Relaxed structures from a DFT study of gaseous Ni(CO)2(py); name: dicarbonyl(pyridine)nickel

They can include metastable forms and fragments. An ion may have rearranged or come apart. Learned potentials proposed many of the starting structures.

The neutral form of Ni(CO)2(py) (7 C, 5 H, 1 N, 1 Ni and 2 O atoms, singlet), relaxed in ωB97X-D3(BJ):
16
pbc="F F F"
Ni 1.354 0.963 -1.408
C 0.711 1.917 -2.751
O 0.409 2.555 -3.657
C 3.104 0.791 -1.217
O 4.251 0.749 -1.192
C -1.23 0.204 -0.226
C -2.132 -0.393 0.65
C -1.635 -1.163 1.701
C -0.255 -1.302 1.833
C 0.573 -0.668 0.91
N 0.099 0.073 -0.103
H -1.573 0.814 -1.064
H -3.205 -0.253 0.504
H -2.315 -1.647 2.408
H 0.185 -1.893 2.639
H 1.66 -0.748 0.974

The cation of Ni(CO)2(py) (7 C, 5 H, 1 N, 1 Ni and 2 O atoms, charge +1, doublet), relaxed in ωB97X-D3(BJ):
16
pbc="F F F"
Ni 1.446 0.534 -1.41
C 1.256 2.462 -1.54
O 1.119 3.576 -1.591
C 2.858 0.182 -2.66
O 3.684 -0.011 -3.396
C -1.091 -0.505 -0.498
C -2.037 -0.999 0.39
C -1.727 -1.03 1.751
C -0.481 -0.565 2.172
C 0.41 -0.086 1.22
N 0.111 -0.058 -0.092
H -1.295 -0.459 -1.571
H -3.001 -1.35 0.017
H -2.451 -1.412 2.476
H -0.197 -0.57 3.226
H 1.394 0.291 1.507

The anion of Ni(CO)2(py) (7 C, 5 H, 1 N, 1 Ni and 2 O atoms, charge -1, doublet), relaxed in ωB97X-D3(BJ):
16
pbc="F F F"
Ni 1.347 0.945 -1.386
C 0.75 1.911 -2.721
O 0.479 2.567 -3.637
C 3.086 0.778 -1.238
O 4.245 0.745 -1.25
C -1.246 0.21 -0.232
C -2.134 -0.379 0.634
C -1.674 -1.174 1.726
C -0.256 -1.297 1.833
C 0.574 -0.68 0.929
N 0.135 0.096 -0.136
H -1.601 0.819 -1.067
H -3.206 -0.223 0.465
H -2.358 -1.654 2.429
H 0.197 -1.887 2.638
H 1.66 -0.776 1.013

The neutral form of Ni(CO)(py) (6 C, 5 H, 1 N, 1 Ni and 1 O atoms, singlet), relaxed in ωB97X-D3(BJ):
14
pbc="F F F"
Ni 1.391 -1.983 -0.377
C 2.352 -3.358 -0.642
O 3.004 -4.291 -0.824
C -0.306 0.21 -1.105
C -1.103 1.338 -0.936
C -1.29 1.84 0.351
C -0.67 1.193 1.419
C 0.111 0.071 1.16
N 0.291 -0.413 -0.078
H -0.13 -0.219 -2.094
H -1.567 1.809 -1.804
H -1.91 2.725 0.52
H -0.787 1.548 2.445
H 0.615 -0.469 1.964

The cation of Ni(CO)(py) (6 C, 5 H, 1 N, 1 Ni and 1 O atoms, charge +1, doublet), relaxed in ωB97X-D3(BJ):
14
pbc="F F F"
Ni 1.374 -1.95 -0.367
C 2.447 -3.473 -0.657
O 3.086 -4.38 -0.831
C -0.318 0.227 -1.11
C -1.114 1.35 -0.94
C -1.303 1.85 0.35
C -0.685 1.206 1.423
C 0.096 0.087 1.17
N 0.277 -0.394 -0.074
H -0.145 -0.197 -2.103
H -1.578 1.822 -1.808
H -1.925 2.734 0.516
H -0.805 1.563 2.448
H 0.595 -0.447 1.982

The anion of Ni(CO)(py) (6 C, 5 H, 1 N, 1 Ni and 1 O atoms, charge -1, doublet), relaxed in ωB97X-D3(BJ):
14
pbc="F F F"
Ni 0.74 -2.206 0.842
C 1.246 -3.696 1.408
O 1.602 -4.737 1.804
C -1.06 0.052 0.53
C -1.502 1.271 0.081
C -0.695 2.067 -0.789
C 0.569 1.5 -1.138
C 0.948 0.273 -0.651
N 0.167 -0.504 0.194
H -1.68 -0.555 1.196
H -2.489 1.62 0.405
H -1.022 3.04 -1.162
H 1.26 2.034 -1.8
H 1.917 -0.158 -0.92
